Relaxed structures: amorphous Al0.5Sc0.5O1.29N0.14 on 4H-SiC

The learned potential PET-MAD made the insulator by melting and quenching. DFT then relaxed each cell, the stacks only partly.

A periodic stack with two interfaces, and hydrogen caps where the channel is cut (Al23C120H24N8O69Sc23Si120), relaxed in r2SCAN:
387
Lattice="9.2284 5.328 0 -9.2284 5.328 0 0 0 45.171" pbc="T T T"
Si -0.014 0.009 0.005
Si -1.539 2.642 0.023
Si 4.593 2.658 0.035
Si -6.145 5.373 0
Si 1.548 8.002 0.035
Si 6.151 5.326 0.111
C 0.006 1.788 0.621
C -1.49 4.44 0.568
C 1.565 4.434 0.61
C 4.607 4.44 0.628
C -7.682 4.459 0.595
C -4.611 4.458 0.606
C -3.08 7.09 0.563
C 0.006 7.116 0.626
C 3.088 7.102 0.623
C -1.541 9.756 0.646
C -3.09 1.784 0.654
C 3.075 1.787 0.655
Si -3.08 1.78 2.531
Si 0.002 1.782 2.509
Si 3.076 1.776 2.525
Si -7.689 4.444 2.505
Si -4.614 4.445 2.501
Si -1.524 4.44 2.487
Si 1.542 4.438 2.501
Si 4.608 4.439 2.529
Si -3.078 7.096 2.49
Si -0.001 7.105 2.505
Si 3.08 7.1 2.515
Si -1.536 9.762 2.522
C -1.538 0.888 3.142
C 1.538 0.888 3.142
C -6.152 3.552 3.142
C -3.076 3.552 3.142
C 0 3.552 3.142
C 3.076 3.552 3.142
C 6.152 3.552 3.142
C -4.614 6.216 3.142
C -1.538 6.216 3.142
C 1.538 6.216 3.142
C 4.614 6.216 3.142
C 0 8.88 3.142
Si -1.538 0.888 5.036
Si 1.538 0.888 5.036
Si -6.152 3.552 5.036
Si -3.076 3.552 5.036
Si 0 3.552 5.036
Si 3.076 3.552 5.036
Si 6.152 3.552 5.036
Si -4.614 6.216 5.036
Si -1.538 6.216 5.036
Si 1.538 6.216 5.036
Si 4.614 6.216 5.036
Si 0 8.88 5.036
C -3.076 1.776 5.666
C 0 1.776 5.666
C 3.076 1.776 5.666
C -7.69 4.44 5.666
C -4.614 4.44 5.666
C -1.538 4.44 5.666
C 1.538 4.44 5.666
C 4.614 4.44 5.666
C 7.69 4.44 5.666
C -3.076 7.104 5.666
C 0 7.104 5.666
C 3.076 7.104 5.666
Si -3.076 1.776 7.554
Si 0 1.776 7.554
Si 3.076 1.776 7.554
Si -7.69 4.44 7.554
Si -4.614 4.44 7.554
Si -1.538 4.44 7.554
Si 1.538 4.44 7.554
Si 4.614 4.44 7.554
Si 7.69 4.44 7.554
Si -3.076 7.104 7.554
Si 0 7.104 7.554
Si 3.076 7.104 7.554
C 0 0 8.178
C -4.614 2.664 8.178
C -1.538 2.664 8.178
C 1.538 2.664 8.178
C 4.614 2.664 8.178
C -6.152 5.328 8.178
C -3.076 5.328 8.178
C 0 5.328 8.178
C 3.076 5.328 8.178
C 6.152 5.328 8.178
C -1.538 7.992 8.178
C 1.538 7.992 8.178
Si 0 0 10.071
Si -4.614 2.664 10.071
Si -1.538 2.664 10.071
Si 1.538 2.664 10.071
Si 4.614 2.664 10.071
Si -6.152 5.328 10.071
Si -3.076 5.328 10.071
Si 0 5.328 10.071
Si 3.076 5.328 10.071
Si 6.152 5.328 10.071
Si -1.538 7.992 10.071
Si 1.538 7.992 10.071
C -3.076 1.776 10.702
C 0 1.776 10.702
C 3.076 1.776 10.702
C -7.69 4.44 10.702
C -4.614 4.44 10.702
C -1.538 4.44 10.702
C 1.538 4.44 10.702
C 4.614 4.44 10.702
C 7.69 4.44 10.702
C -3.076 7.104 10.702
C 0 7.104 10.702
C 3.076 7.104 10.702
H -3.076 1.776 11.772
H 0 1.776 11.772
H 3.076 1.776 11.772
H -7.69 4.44 11.772
H -4.614 4.44 11.772
H -1.538 4.44 11.772
H 1.538 4.44 11.772
H 4.614 4.44 11.772
H 7.69 4.44 11.772
H -3.076 7.104 11.772
H 0 7.104 11.772
H 3.076 7.104 11.772
H -3.076 1.776 15.632
H 0 1.776 15.632
H 3.076 1.776 15.632
H -7.69 4.44 15.632
H -4.614 4.44 15.632
H -1.538 4.44 15.632
H 1.538 4.44 15.632
H 4.614 4.44 15.632
H 7.69 4.44 15.632
H -3.076 7.104 15.632
H 0 7.104 15.632
H 3.076 7.104 15.632
C -3.076 1.776 16.702
C 0 1.776 16.702
C 3.076 1.776 16.702
C -7.69 4.44 16.702
C -4.614 4.44 16.702
C -1.538 4.44 16.702
C 1.538 4.44 16.702
C 4.614 4.44 16.702
C 7.69 4.44 16.702
C -3.076 7.104 16.702
C 0 7.104 16.702
C 3.076 7.104 16.702
Si 0 0 17.333
Si -4.614 2.664 17.333
Si -1.538 2.664 17.333
Si 1.538 2.664 17.333
Si 4.614 2.664 17.333
Si -6.152 5.328 17.333
Si -3.076 5.328 17.333
Si 0 5.328 17.333
Si 3.076 5.328 17.333
Si 6.152 5.328 17.333
Si -1.538 7.992 17.333
Si 1.538 7.992 17.333
C 0 0 19.227
C -4.614 2.664 19.227
C -1.538 2.664 19.227
C 1.538 2.664 19.227
C 4.614 2.664 19.227
C -6.152 5.328 19.227
C -3.076 5.328 19.227
C 0 5.328 19.227
C 3.076 5.328 19.227
C 6.152 5.328 19.227
C -1.538 7.992 19.227
C 1.538 7.992 19.227
Si -3.076 1.776 19.85
Si 0 1.776 19.85
Si 3.076 1.776 19.85
Si -7.69 4.44 19.85
Si -4.614 4.44 19.85
Si -1.538 4.44 19.85
Si 1.538 4.44 19.85
Si 4.614 4.44 19.85
Si 7.69 4.44 19.85
Si -3.076 7.104 19.85
Si 0 7.104 19.85
Si 3.076 7.104 19.85
C -3.076 1.776 21.738
C 0 1.776 21.738
C 3.076 1.776 21.738
C -7.69 4.44 21.738
C -4.614 4.44 21.738
C -1.538 4.44 21.738
C 1.538 4.44 21.738
C 4.614 4.44 21.738
C 7.69 4.44 21.738
C -3.076 7.104 21.738
C 0 7.104 21.738
C 3.076 7.104 21.738
Si -1.538 0.888 22.369
Si 1.538 0.888 22.369
Si -6.152 3.552 22.369
Si -3.076 3.552 22.369
Si 0 3.552 22.369
Si 3.076 3.552 22.369
Si 6.152 3.552 22.369
Si -4.614 6.216 22.369
Si -1.538 6.216 22.369
Si 1.538 6.216 22.369
Si 4.614 6.216 22.369
Si 0 8.88 22.369
C -1.538 0.888 24.262
C 1.538 0.888 24.262
C -6.152 3.552 24.262
C -3.076 3.552 24.262
C 0 3.552 24.262
C 3.076 3.552 24.262
C 6.152 3.552 24.262
C -4.614 6.216 24.262
C -1.538 6.216 24.262
C 1.538 6.216 24.262
C 4.614 6.216 24.262
C 0 8.88 24.262
Si -3.076 1.775 24.887
Si 0 1.772 24.896
Si -7.687 4.439 24.91
Si -4.617 4.443 24.905
Si -1.541 4.442 24.896
Si 1.542 4.436 24.892
Si 4.61 4.435 24.882
Si -6.154 7.101 24.898
Si -3.082 7.103 24.879
Si 0 7.096 24.91
Si 3.074 7.107 24.899
Si -1.538 9.764 24.877
C -3.099 7.099 26.748
C -1.544 9.75 26.746
C -0.004 1.764 26.786
C -7.691 4.441 26.82
C -4.619 4.45 26.812
C -1.551 4.44 26.793
C 1.55 4.423 26.781
C 4.601 4.427 26.761
C -6.158 7.096 26.806
C -0.007 7.078 26.838
C 3.066 7.114 26.788
C 6.143 7.096 26.771
Si 6.143 5.304 27.346
Si -1.556 2.65 27.398
Si 1.54 2.644 27.401
Si -4.614 2.667 27.399
Si 4.604 2.667 27.398
Si -3.079 5.345 27.418
Si 0.007 5.274 27.414
Si 3.091 5.332 27.407
Si 9.195 5.309 27.412
Si -1.575 7.98 27.375
Si 1.529 7.994 27.444
Si -6.154 5.334 27.465
O -4.559 2.703 29.04
O -1.461 2.717 29.017
O 6.119 5.256 28.966
O 3.131 5.419 29.036
O -1.777 7.965 28.999
O -0.101 10.524 29.039
O 1.498 2.646 29.088
O 0.134 5.048 29.085
O -6.157 5.38 29.139
O -3.131 5.5 29.076
O -4.61 7.916 29.066
O 1.48 7.994 29.113
Al -0.038 3.346 29.787
Al -3.165 7.157 29.907
Sc 1.564 6.225 30.174
Sc 7.539 4.422 30.346
Sc 4.99 6.336 30.276
Sc 1.423 9.833 30.314
Sc -4.522 4.35 30.417
Sc 3.082 2.14 30.55
O -4.277 6.396 31.252
O -2.601 8.156 31.313
O -0.177 2.951 31.446
O 6.649 5.86 31.407
O 3.218 6.246 31.433
N -6.257 3.944 31.541
O -4.035 2.68 31.561
O -0.106 9.591 31.551
O 0.537 5.934 31.812
O -7.368 6.326 31.816
O 2.446 3.471 31.869
Sc -2.028 2.266 32.343
Al 3.553 7.755 32.282
O -2.222 4.333 32.606
Al 1.043 2.422 32.72
Al -3.195 7.195 32.654
Al -6.606 5.099 32.91
Al -0.716 5.251 32.851
Sc 2.395 5.136 33.057
Sc -0.407 10.144 33.45
O -1.73 6.61 33.631
O -5.139 5.582 33.742
N -0.467 1.588 33.762
O 0.523 4.341 33.817
O 2.895 7.339 33.851
O -4.095 7.982 33.918
O 1.458 9.708 34.014
O -3.321 2.182 34.083
O 4.112 5.185 34.065
Sc -3.633 4.2 34.211
O 2.196 2.28 34.438
O 7.139 4.572 34.572
Al -5.363 7.068 34.839
Al 5.366 4.216 34.872
Al 4.205 6.79 35.097
Sc -2.021 1.184 35.302
Sc 0.527 2.993 35.375
Al -1.565 6.442 35.472
Sc 1.854 8.297 35.489
O -2.434 4.862 35.596
O -5.003 3.283 35.697
O 0.101 7.086 35.776
O 5.432 5.854 36.1
O 4.486 3.401 36.252
O -4.857 6.213 36.307
O 2.782 6.326 36.395
O 0.756 9.624 36.58
N -0.655 1.865 36.746
O -2.304 7.392 36.794
O 0.306 4.378 36.985
Sc -4.079 4.459 37.166
Al 0.268 0.421 37.415
Al -4.008 7.439 37.374
Al 1.381 5.78 37.479
Sc -0.499 8.254 37.5
Sc 4.212 5.062 37.583
Al -0.814 3.311 37.981
O -2.364 4.084 38.338
O 1.627 0.988 38.453
O 2.454 4.643 38.471
N 0.784 7.16 38.541
O -5.254 3.587 38.607
O 8.356 4.856 38.584
O 5.18 3.347 38.741
O -4.3 6.103 38.726
O 5.159 6.182 39.029
Sc 1.947 2.912 39.306
O 0.021 2.773 39.496
Sc -6.138 5.233 39.506
Sc 6.453 4.881 39.754
Sc -3.072 5.062 40.044
Sc 4.577 7.756 40.083
Sc 0.094 0.525 40.179
Al 1.221 7.795 40.167
Al -4.277 7.809 40.369
N 1.475 9.622 40.609
N 3.148 1.98 40.816
N -2.713 6.915 40.838
O -2.942 3.205 41.058
O -5.009 4.502 41.051
N 7.592 5.769 41.085
O 5.065 4.134 41.198
O 2.725 7.206 41.205
O 0.231 6.971 41.444
Al -1.418 7.153 42.01
Sc -6.498 3.904 42.191
Al 2.998 1.856 42.642
Al 1.583 6.454 42.573
Al -3.1 3.49 42.745
Al 4.669 4.484 42.811
Al 7.617 6.048 42.797
O 3.181 5.375 43.445
O -1.767 2.444 43.522
O 1.658 2.585 43.511
O -4.568 2.804 43.509
O 4.391 2.818 43.528
O -2.934 5.081 43.487
O 0.367 5.493 43.514
O -6.163 5.557 43.506
O -1.556 7.963 43.519
O 6.089 5.308 43.593
O 9.037 5.411 43.577
O 1.702 7.953 43.575
Si 1.544 2.663 45.125
Si -3.042 5.299 45.105
Si 0.076 5.353 45.105
Si -1.529 7.986 45.129
Si -4.624 2.684 45.156
Si 3.075 5.338 45.157

A periodic stack with two interfaces, and hydrogen caps where the channel is cut (Al23C120H24N8O69Sc23Si120), relaxed in r2SCAN:
387
Lattice="9.2284 5.328 0 -9.2284 5.328 0 0 0 45.5161" pbc="T T T"
Si 1.532 2.657 0.048
Si -3.068 5.348 0.024
Si -4.608 7.986 0.027
Si 1.559 7.955 0.006
Si 0.021 10.639 0.05
Si -0.005 5.318 0.06
C -3.068 1.791 0.565
C -0.006 1.764 0.638
C -4.615 4.449 0.566
C -1.551 4.441 0.644
C 1.545 4.433 0.624
C 4.64 4.438 0.593
C -6.149 7.099 0.617
C -3.067 7.108 0.633
C 3.099 7.097 0.646
C -1.525 9.754 0.598
C 1.553 9.755 0.62
C 0.015 7.093 0.654
Si -3.076 1.779 2.486
Si -0.005 1.773 2.522
Si -7.685 4.438 2.51
Si -4.617 4.441 2.493
Si -1.544 4.437 2.523
Si 1.541 4.44 2.516
Si 4.621 4.441 2.499
Si -6.152 7.099 2.511
Si -3.072 7.105 2.518
Si 0.002 7.104 2.521
Si 3.082 7.102 2.515
Si -1.536 9.762 2.503
C -1.538 0.888 3.142
C 1.538 0.888 3.142
C -6.152 3.552 3.142
C -3.076 3.552 3.142
C 0 3.552 3.142
C 3.076 3.552 3.142
C 6.152 3.552 3.142
C -4.614 6.216 3.142
C -1.538 6.216 3.142
C 1.538 6.216 3.142
C 4.614 6.216 3.142
C 0 8.88 3.142
Si -1.538 0.888 5.036
Si 1.538 0.888 5.036
Si -6.152 3.552 5.036
Si -3.076 3.552 5.036
Si 0 3.552 5.036
Si 3.076 3.552 5.036
Si 6.152 3.552 5.036
Si -4.614 6.216 5.036
Si -1.538 6.216 5.036
Si 1.538 6.216 5.036
Si 4.614 6.216 5.036
Si 0 8.88 5.036
C -3.076 1.776 5.666
C 0 1.776 5.666
C 3.076 1.776 5.666
C -7.69 4.44 5.666
C -4.614 4.44 5.666
C -1.538 4.44 5.666
C 1.538 4.44 5.666
C 4.614 4.44 5.666
C 7.69 4.44 5.666
C -3.076 7.104 5.666
C 0 7.104 5.666
C 3.076 7.104 5.666
Si -3.076 1.776 7.554
Si 0 1.776 7.554
Si 3.076 1.776 7.554
Si -7.69 4.44 7.554
Si -4.614 4.44 7.554
Si -1.538 4.44 7.554
Si 1.538 4.44 7.554
Si 4.614 4.44 7.554
Si 7.69 4.44 7.554
Si -3.076 7.104 7.554
Si 0 7.104 7.554
Si 3.076 7.104 7.554
C 0 0 8.178
C -4.614 2.664 8.178
C -1.538 2.664 8.178
C 1.538 2.664 8.178
C 4.614 2.664 8.178
C -6.152 5.328 8.178
C -3.076 5.328 8.178
C 0 5.328 8.178
C 3.076 5.328 8.178
C 6.152 5.328 8.178
C -1.538 7.992 8.178
C 1.538 7.992 8.178
Si 0 0 10.071
Si -4.614 2.664 10.071
Si -1.538 2.664 10.071
Si 1.538 2.664 10.071
Si 4.614 2.664 10.071
Si -6.152 5.328 10.071
Si -3.076 5.328 10.071
Si 0 5.328 10.071
Si 3.076 5.328 10.071
Si 6.152 5.328 10.071
Si -1.538 7.992 10.071
Si 1.538 7.992 10.071
C -3.076 1.776 10.702
C 0 1.776 10.702
C 3.076 1.776 10.702
C -7.69 4.44 10.702
C -4.614 4.44 10.702
C -1.538 4.44 10.702
C 1.538 4.44 10.702
C 4.614 4.44 10.702
C 7.69 4.44 10.702
C -3.076 7.104 10.702
C 0 7.104 10.702
C 3.076 7.104 10.702
H -3.076 1.776 11.772
H 0 1.776 11.772
H 3.076 1.776 11.772
H -7.69 4.44 11.772
H -4.614 4.44 11.772
H -1.538 4.44 11.772
H 1.538 4.44 11.772
H 4.614 4.44 11.772
H 7.69 4.44 11.772
H -3.076 7.104 11.772
H 0 7.104 11.772
H 3.076 7.104 11.772
H -3.076 1.776 15.632
H 0 1.776 15.632
H 3.076 1.776 15.632
H -7.69 4.44 15.632
H -4.614 4.44 15.632
H -1.538 4.44 15.632
H 1.538 4.44 15.632
H 4.614 4.44 15.632
H 7.69 4.44 15.632
H -3.076 7.104 15.632
H 0 7.104 15.632
H 3.076 7.104 15.632
C -3.076 1.776 16.702
C 0 1.776 16.702
C 3.076 1.776 16.702
C -7.69 4.44 16.702
C -4.614 4.44 16.702
C -1.538 4.44 16.702
C 1.538 4.44 16.702
C 4.614 4.44 16.702
C 7.69 4.44 16.702
C -3.076 7.104 16.702
C 0 7.104 16.702
C 3.076 7.104 16.702
Si 0 0 17.333
Si -4.614 2.664 17.333
Si -1.538 2.664 17.333
Si 1.538 2.664 17.333
Si 4.614 2.664 17.333
Si -6.152 5.328 17.333
Si -3.076 5.328 17.333
Si 0 5.328 17.333
Si 3.076 5.328 17.333
Si 6.152 5.328 17.333
Si -1.538 7.992 17.333
Si 1.538 7.992 17.333
C 0 0 19.227
C -4.614 2.664 19.227
C -1.538 2.664 19.227
C 1.538 2.664 19.227
C 4.614 2.664 19.227
C -6.152 5.328 19.227
C -3.076 5.328 19.227
C 0 5.328 19.227
C 3.076 5.328 19.227
C 6.152 5.328 19.227
C -1.538 7.992 19.227
C 1.538 7.992 19.227
Si -3.076 1.776 19.85
Si 0 1.776 19.85
Si 3.076 1.776 19.85
Si -7.69 4.44 19.85
Si -4.614 4.44 19.85
Si -1.538 4.44 19.85
Si 1.538 4.44 19.85
Si 4.614 4.44 19.85
Si 7.69 4.44 19.85
Si -3.076 7.104 19.85
Si 0 7.104 19.85
Si 3.076 7.104 19.85
C -3.076 1.776 21.738
C 0 1.776 21.738
C 3.076 1.776 21.738
C -7.69 4.44 21.738
C -4.614 4.44 21.738
C -1.538 4.44 21.738
C 1.538 4.44 21.738
C 4.614 4.44 21.738
C 7.69 4.44 21.738
C -3.076 7.104 21.738
C 0 7.104 21.738
C 3.076 7.104 21.738
Si -1.538 0.888 22.369
Si 1.538 0.888 22.369
Si -6.152 3.552 22.369
Si -3.076 3.552 22.369
Si 0 3.552 22.369
Si 3.076 3.552 22.369
Si 6.152 3.552 22.369
Si -4.614 6.216 22.369
Si -1.538 6.216 22.369
Si 1.538 6.216 22.369
Si 4.614 6.216 22.369
Si 0 8.88 22.369
C -1.538 0.888 24.262
C 1.538 0.888 24.262
C -6.152 3.552 24.262
C -3.076 3.552 24.262
C 0 3.552 24.262
C 3.076 3.552 24.262
C 6.152 3.552 24.262
C -4.614 6.216 24.262
C -1.538 6.216 24.262
C 1.538 6.216 24.262
C 4.614 6.216 24.262
C 0 8.88 24.262
Si 0.013 1.779 24.891
Si 3.083 1.787 24.93
Si -4.624 4.432 24.857
Si -1.537 4.437 24.87
Si 1.53 4.443 24.927
Si 4.61 4.442 24.92
Si -3.083 7.115 24.867
Si 0.001 7.096 24.91
Si 3.074 7.101 24.888
Si 6.145 7.097 24.878
Si -1.532 9.766 24.906
Si 1.536 9.763 24.901
C -4.644 4.415 26.725
C -3.088 7.128 26.718
C 0.025 1.792 26.765
C -1.572 4.425 26.754
C 4.6 4.46 26.836
C -0.011 7.081 26.826
C 3.065 7.099 26.759
C 6.136 7.091 26.763
C -1.516 9.767 26.818
C 1.539 9.752 26.799
C 3.1 1.803 26.857
C 1.508 4.458 26.862
Si -3.138 5.345 27.238
Si -1.548 2.633 27.312
Si -6.151 5.326 27.367
Si 6.158 5.327 27.419
Si -9.178 5.355 27.42
Si -1.551 7.97 27.382
Si 4.595 7.973 27.367
Si 1.548 2.687 27.525
Si 4.67 2.702 27.528
Si -0.075 5.304 27.46
Si 3.055 5.358 27.453
Si 1.536 7.967 27.459
O -3.278 5.434 28.859
O -1.559 2.47 28.956
O -6.092 5.296 29.011
O -1.673 7.78 29.028
O 4.489 7.973 29.031
O 0.137 0.216 29.062
O 4.923 2.864 29.142
O -0.436 5.184 29.149
O 6.338 5.325 29.064
O 2.991 5.528 29.118
O 1.628 7.841 29.069
N 1.588 2.772 29.256
Al -1.955 6.119 29.819
Al 7.836 6.009 29.869
Al 3.04 7.239 29.939
Sc -4.558 4.452 30.233
Al -2.887 8.752 30.22
Al -0.938 3.5 30.268
Sc -7.053 6.462 30.324
Sc 2.018 4.269 30.573
O -2.318 4.5 30.88
O 7.693 4.5 30.883
O -1.009 1.835 31.225
O -2.517 7.05 31.246
O 3.256 8.607 31.169
O -5.304 5.905 31.35
O 0.174 4.042 31.603
O 2.997 6.188 31.615
O 5.283 3.866 31.771
O 2.648 2.827 31.881
Sc -4.385 7.213 32.41
Sc 8.02 4.925 32.718
Sc -1.714 5.382 32.67
Sc 4.601 5.416 32.746
Al 2.978 7.762 32.663
Al -0.32 2.62 32.757
O 0.076 0.919 33.382
O 4.546 7.532 33.489
Al 2.502 3.1 33.617
N -1.734 3.396 33.737
O -3.204 6.171 33.722
O 6.459 5.734 33.822
O -0.231 6.003 33.942
O 1.855 8.128 33.931
O -0.991 8.755 34.003
O 3.355 4.587 34.066
Al -3.059 2.218 34.248
O 0.878 3.095 34.177
O -5.727 7.216 34.348
Al 0.282 7.587 34.589
Sc -0.482 4.36 35.184
Sc 0.109 1.307 35.372
Sc 6.905 4.016 35.397
Al -3.29 5.991 35.457
Al 3.465 4.957 35.803
Sc 3.775 8.464 35.828
O -4.801 5.2 35.901
O -3.51 2.355 35.979
Al -6.008 6.489 35.959
O 3.149 6.631 36.013
O -7.591 5.698 36.139
O 5.16 4.647 36.208
O -1.946 5.228 36.254
O -2.952 7.59 36.263
O -0.453 2.829 36.525
O 8.029 5.32 36.465
N 0.13 7.625 36.489
O 2.121 4.504 36.871
O 3.432 2.345 37.245
Sc 0.841 9.495 37.328
Sc 6.536 6.479 37.447
Sc 1.809 6.642 37.535
O 2.609 8.623 37.451
Sc -1.445 6.662 37.595
Sc 5.171 3.274 37.854
Al -0.523 3.358 38.187
Al 2.463 3.492 38.443
O -0.533 5.086 38.545
O 5.503 5.343 38.691
O -1.573 2.092 38.852
O 0.938 2.81 39.038
O -2.842 7.38 38.968
O 2.305 5.341 39.225
O 0.698 10.245 39.241
O 0.731 7.56 39.289
N 3.95 3.257 39.691
Sc -0.025 1.257 40.057
Sc 4.115 5.279 40.103
Sc 0.491 5.798 40.239
Al 1.207 8.916 40.327
Al -3.889 7.608 40.392
O -6.574 3.904 41.383
O -2.978 8.486 41.631
O -1.33 0.945 41.712
O 1.192 1.544 41.67
O -1.027 5.812 41.727
O -4.408 6.411 41.677
O 4.35 6.555 41.672
O -2.965 3.726 41.84
O 1.521 6.384 41.815
O 0.178 9.041 41.764
Sc -4.774 4.409 42.311
Sc -3.066 1.816 42.538
Sc -1.612 9.632 42.555
Sc 2.954 1.817 42.682
Al -1.641 4.526 42.886
Al 2.949 6.771 42.857
Al 0.074 6.865 42.941
Al 1.556 9.534 42.937
Al -0.02 1.685 43.013
Al -3.136 7.205 42.97
N -1.373 2.789 43.73
N -6.266 5.308 43.678
O -3.017 5.445 43.827
O 6.336 5.406 43.824
N -1.507 7.842 43.751
N 1.567 7.883 43.807
O 4.514 8.002 43.797
O 1.457 2.518 43.921
O -9.126 5.334 43.855
O -0.166 5.335 43.943
O 3.115 5.373 43.9
O -4.591 7.832 43.886
Si -6.166 5.329 45.427
Si -1.508 2.691 45.459
Si 3.092 5.324 45.504
Si 6.181 5.336 45.466
Si -1.507 7.959 45.474
Si 4.598 7.993 45.479
